Relaxed point defects in Cu2SnZnTe2Se2 (C2)

Each is one defect in a periodic cell, named by the atoms that it adds and removes. Nearby atoms may have rearranged, and its site needn't be the most stable one. Unless it was free, the lattice is the bulk crystal's, which may come from another functional.

Sn in place of one Te atom (Cu12Se12Sn7Te11Zn6, charge -1, atomic moments summing to 0.6 μB), relaxed in r2SCAN+rVV10:
48
Lattice="-8.3691 -5.8599 4.1533 -8.3691 5.8599 4.1533 -8.363 0 -8.294" pbc="T T T"
Se -12.489 -1.401 -6.159
Cu -12.516 -0.025 -4.171
Te -14.461 1.652 -4.216
Sn -8.369 0.049 -4.15
Te -10.593 1.669 -4.122
Cu -16.75 5.752 -4.068
Sn -15.055 -4.084 -3.962
Se -12.568 -1.389 -2.171
Zn -18.811 -2.698 -2.113
Zn -10.455 -2.733 -2.113
Zn -14.561 3.176 -2.069
Cu -10.427 3.225 -2.113
Se -16.748 4.385 -2.115
Se -16.72 -1.355 -1.985
Se -8.334 -1.421 -1.982
Cu -18.832 3.156 -2.037
Se -12.48 4.47 -2.044
Cu -14.655 -2.551 -1.942
Te -10.315 1.705 -0.081
Te -14.47 -4.223 -0.049
Te -10.609 -4.203 0.046
Cu -16.752 -0.005 0.021
Cu -8.421 0.006 -0.047
Sn -12.546 0.088 0.014
Sn -4.189 0.103 0.001
Sn -21.16 0.198 -0.036
Te -18.73 1.596 -0.043
Te -14.814 1.657 0.046
Te -6.468 1.66 0.041
Cu -12.528 5.814 -0.039
Se -8.382 -1.349 1.932
Se -16.727 -1.383 1.997
Se -12.563 4.487 1.978
Zn -14.619 -2.7 2.088
Cu -10.421 -2.639 2.064
Cu -14.623 3.187 2.088
Zn -10.438 3.198 2.078
Cu -6.218 3.193 2.055
Zn -6.238 -2.727 2.229
Se -12.497 -1.416 2.163
Se -8.278 4.461 2.189
Te -10.271 -4.229 4.055
Cu -12.556 -0.029 4.147
Sn -8.365 0.086 4.104
Te -14.473 1.676 4.128
Sn -16.703 0.09 4.173
Te -10.622 1.672 4.186
Se -12.535 -1.397 6.129

Sn in place of one Cu atom (Cu11Se12Sn7Te12Zn6, charge +3), loosely relaxed in r2SCAN+rVV10:
48
Lattice="-8.3691 -5.8599 4.1533 -8.3691 5.8599 4.1533 -8.363 0 -8.294" pbc="T T T"
Se -12.629 -1.291 -6.145
Te -14.479 1.681 -4.249
Te -14.8 -4.168 -4.061
Sn -16.63 -0.016 -4.097
Cu -12.549 0.007 -4.098
Te -10.651 1.691 -4.078
Sn -8.372 0.168 -4.018
Se -16.67 4.572 -2.18
Zn -18.814 -2.708 -2.06
Se -12.591 -1.373 -2.142
Sn -18.835 3.109 -2.057
Zn -14.564 3.077 -2.068
Cu -14.619 -2.655 -2.023
Se -8.311 -1.409 -1.955
Cu -10.445 3.205 -2.04
Se -12.51 4.435 -1.965
Zn -10.468 -2.554 -1.949
Se -16.686 -1.453 -1.937
Sn -4.192 0.184 -0.136
Te -14.455 -4.21 -0.049
Cu -16.674 -0.077 0.015
Sn -21.046 -0.021 0.002
Cu -8.369 -0.017 -0.002
Sn -12.577 0.091 0.026
Te -10.301 1.653 -0.049
Te -6.475 1.68 0.042
Cu -12.538 5.836 -0.012
Te -10.634 -4.191 0.065
Te -14.831 1.677 0.072
Te -18.672 1.508 0.194
Zn -6.378 -2.775 2.049
Se -16.76 -1.409 2.006
Se -8.396 -1.371 1.979
Cu -6.26 3.219 2.04
Zn -10.434 3.326 1.952
Se -12.594 4.47 1.958
Zn -14.626 -2.684 2.068
Cu -10.444 -2.63 2.07
Cu -14.638 3.208 2.081
Se -8.3 4.483 2.141
Se -12.517 -1.406 2.164
Te -10.629 1.564 3.968
Te -10.283 -4.166 4.076
Sn -16.733 0.102 4.137
Te -14.481 1.666 4.07
Cu -12.613 -0.059 4.154
Se -12.562 -1.41 6.114
Cu -16.736 0.03 8.241

Sn in place of one Cu atom (Cu11Se12Sn7Te12Zn6, charge +1), loosely relaxed in r2SCAN+rVV10:
48
Lattice="-8.3691 -5.8599 4.1533 -8.3691 5.8599 4.1533 -8.363 0 -8.294" pbc="T T T"
Te -14.46 1.697 -4.207
Te -14.835 -4.167 -4.103
Cu -12.588 -0.047 -4.143
Sn -16.7 0.08 -4.071
Sn -8.203 0.097 -4.081
Te -10.581 1.531 -4.124
Cu -16.705 5.806 -4.14
Se -12.558 -1.404 -2.154
Cu -14.612 -2.668 -2.062
Zn -10.431 -2.672 -2.087
Cu -10.332 3.122 -2.143
Sn -18.833 3.779 -2.11
Se -16.131 4.589 -2.112
Zn -18.818 -2.756 -2.05
Se -16.696 -1.465 -1.97
Se -8.299 -1.427 -1.957
Zn -14.211 3.089 -2.026
Se -12.257 4.527 -1.998
Cu -16.698 -0.012 -0.075
Te -18.666 1.651 -0.078
Te -10.335 1.661 -0.08
Te -14.379 -4.151 -0.022
Sn -12.544 0.026 0.048
Cu -8.423 -0.039 0.013
Sn -20.953 0.086 -0.027
Sn -4.343 0.097 -0.036
Te -14.76 1.639 0.041
Te -6.546 1.709 0.016
Te -10.58 -4.167 0.05
Se -16.738 -1.365 1.928
Zn -6.717 -2.79 2.009
Se -8.66 -1.33 2.032
Zn -10.47 3.185 2.045
Se -12.597 4.453 1.976
Zn -14.651 -2.638 2.072
Se -4.792 -1.297 2.145
Cu -14.632 3.157 2.079
Cu -6.28 3.202 2.059
Cu -10.589 -2.754 2.161
Se -12.547 -1.396 2.241
Se -8.34 4.438 2.161
Te -10.346 -4.32 4.139
Sn -16.757 0.038 4.129
Te -14.532 1.625 4.094
Cu -20.849 -0.013 4.179
Cu -12.592 -0.031 4.225
Te -10.648 1.65 4.171
Se -12.56 -1.438 6.153

Sn in place of one Zn atom (Cu24Se24Sn13Te24Zn11, charge +2), relaxed in r2SCAN+rVV10:
96
Lattice="-12.5506 5.8599 0.0063 -0.0041 -11.7198 8.2982 -0.0041 11.7198 8.2982" pbc="T T T"
Se -0.027 -1.405 1.979
Se -4.311 4.573 1.982
Zn -10.447 3.148 2.076
Sn -2.095 3.121 2.075
Cu -6.308 3.202 2.081
Se -8.351 4.479 2.177
Te -1.922 -4.191 4.091
Sn -8.376 0.075 4.147
Te -6.122 1.677 4.103
Te -10.301 7.543 4.11
Cu -4.233 -0.039 4.153
Te -10.624 1.672 4.211
Sn -12.472 5.86 4.174
Cu -8.38 5.851 4.159
Te -6.469 7.543 4.211
Cu -12.55 11.737 4.215
Sn -4.2 6.002 4.26
Te -2.258 1.574 4.398
Se -0.012 -7.263 6.107
Se -4.212 -1.392 6.144
Se -8.396 4.487 6.142
Se -4.216 10.311 6.111
Zn -10.43 -2.696 6.216
Zn -2.103 -2.697 6.213
Cu -6.28 -2.643 6.22
Cu -10.445 3.213 6.228
Zn -6.306 3.166 6.236
Se -0.018 4.484 6.166
Zn -2.083 9.028 6.232
Cu -6.295 9.075 6.232
Se -8.335 -1.382 6.317
Cu -2.086 3.256 6.304
Zn -10.461 9.033 6.258
Se -8.352 10.335 6.329
Se -12.525 4.441 6.353
Se -4.177 4.457 6.352
Te -1.934 -10.144 8.056
Cu -4.195 -5.837 8.244
Te -6.127 -4.178 8.244
Sn -12.548 0.145 8.202
Te -10.273 1.679 8.246
Te -6.117 7.534 8.248
Te -10.3 13.391 8.24
Sn -8.369 -5.789 8.303
Te -10.617 -4.183 8.347
Cu -8.355 -0.012 8.3
Sn -4.202 0.079 8.306
Te -1.929 1.653 8.27
Cu -12.549 5.839 8.317
Sn -8.374 5.947 8.312
Cu -4.195 5.852 8.323
Sn -0.008 5.956 8.323
Cu -8.377 11.712 8.311
Sn -4.273 11.729 8.293
Te -6.455 13.404 8.349
Cu -12.506 17.543 8.309
Te -2.271 -4.171 8.354
Te -6.44 1.678 8.368
Te -10.63 7.526 8.367
Te -2.269 7.532 8.351
Se -8.399 -1.376 10.289
Se -0.032 -1.391 10.291
Se -4.215 4.472 10.295
Se -8.395 10.334 10.283
Cu -10.437 -2.663 10.373
Zn -6.287 -2.683 10.375
Cu -2.101 -2.633 10.374
Zn -10.462 3.184 10.379
Cu -6.282 3.221 10.383
Zn -2.091 3.203 10.375
Zn -6.297 9.019 10.384
Cu -10.459 9.077 10.374
Cu -2.096 9.06 10.372
Se -4.172 -1.395 10.465
Se -12.433 -1.292 10.476
Se -8.346 4.472 10.471
Se -12.523 10.328 10.471
Se -4.16 10.31 10.476
Te -1.932 -4.177 12.39
Cu -4.203 -0.016 12.444
Te -6.123 1.667 12.39
Sn -4.19 5.956 12.44
Te -10.296 7.528 12.385
Cu -12.553 11.712 12.443
Sn -8.374 0.082 12.463
Te -10.624 1.68 12.507
Te -2.271 1.66 12.477
Cu -8.371 5.846 12.453
Sn -12.545 5.945 12.454
Te -6.449 7.53 12.512
Cu -2.109 3.258 14.45
Se -8.403 4.475 14.435
Cu -10.463 3.217 14.53
Zn -6.293 3.172 14.508
Se -12.529 4.466 14.615
Se -4.181 4.476 14.592

One Cu vacancy (Cu23Se24Sn12Te24Zn12, charge -1), relaxed in r2SCAN+rVV10:
95
Lattice="-12.5506 5.8599 0.0063 -0.0041 -11.7198 8.2982 -0.0041 11.7198 8.2982" pbc="T T T"
Se -0.02 -1.392 1.987
Se -4.202 4.491 1.997
Zn -10.456 3.152 2.076
Cu -6.264 3.22 2.079
Zn -2.095 3.177 2.072
Se -8.347 4.462 2.168
Te -1.931 -4.179 4.113
Te -6.112 1.672 4.097
Te -10.306 7.524 4.102
Cu -4.185 -0.018 4.162
Sn -8.365 0.072 4.166
Sn -0.005 0.054 4.177
Te -10.62 1.67 4.218
Te -2.253 1.666 4.202
Cu -8.366 5.846 4.157
Sn -4.13 5.968 4.164
Te -6.427 7.516 4.19
Se -0.038 -7.243 6.136
Se -8.404 4.47 6.145
Se -0.044 4.49 6.116
Zn -2.066 8.967 6.131
Se -4.194 10.312 6.106
Zn -10.475 -2.682 6.233
Cu -6.269 -2.66 6.247
Se -4.211 -1.386 6.151
Zn -6.278 3.184 6.226
Cu -2.094 3.195 6.236
Zn -10.48 9.042 6.228
Cu -6.268 9.063 6.206
Zn -2.126 -2.755 6.305
Se -8.341 -1.404 6.328
Cu -10.476 3.204 6.253
Se -4.156 4.471 6.32
Se -8.342 10.318 6.317
Se -12.548 4.449 6.355
Te -1.936 -10.06 8.241
Te -1.936 1.632 8.247
Te -6.116 7.531 8.239
Te -10.297 13.381 8.236
Sn -8.357 -5.78 8.3
Cu -4.092 -5.818 8.311
Sn -0.063 -5.752 8.293
Te -6.101 -4.205 8.264
Cu -8.37 -0.017 8.312
Sn -4.209 0.046 8.347
Te -10.311 1.651 8.264
Te -6.444 1.675 8.35
Sn -8.373 5.942 8.309
Cu -4.18 5.856 8.301
Sn -0.012 5.935 8.297
Te -2.256 7.546 8.325
Cu -8.357 11.706 8.299
Sn -4.184 11.774 8.279
Cu -12.553 17.559 8.299
Te -10.624 -4.191 8.362
Cu -12.543 5.802 8.382
Te -10.637 7.529 8.358
Te -6.429 13.393 8.354
Te -2.218 -4.093 8.524
Se -0.028 -1.457 10.327
Se -8.416 -1.392 10.299
Se -4.194 4.476 10.285
Se -8.392 10.333 10.29
Zn -6.28 -2.655 10.376
Cu -10.492 -2.644 10.385
Se -4.148 -1.472 10.433
Zn -2.09 3.149 10.372
Zn -10.452 3.203 10.376
Cu -6.256 3.209 10.374
Zn -6.281 9.027 10.375
Cu -10.462 9.068 10.376
Cu -2.095 9.061 10.37
Se -12.546 -1.372 10.469
Se -8.32 4.47 10.468
Se -12.531 10.328 10.471
Se -4.163 10.327 10.467
Te -1.98 -4.09 12.206
Cu -0.103 -5.809 12.444
Cu -4.196 -0.062 12.377
Te -6.103 1.665 12.392
Sn -12.526 5.908 12.418
Cu -0.008 5.853 12.45
Te -10.291 7.534 12.4
Sn -8.379 0.088 12.459
Te -2.251 1.632 12.491
Te -10.638 1.661 12.488
Cu -8.364 5.849 12.452
Sn -4.178 5.934 12.459
Te -6.434 7.53 12.508
Se -8.399 4.465 14.434
Cu -10.469 3.202 14.508
Zn -6.269 3.18 14.522
Cu -2.1 3.19 14.507
Se -12.532 4.465 14.607
Se -4.148 4.482 14.636
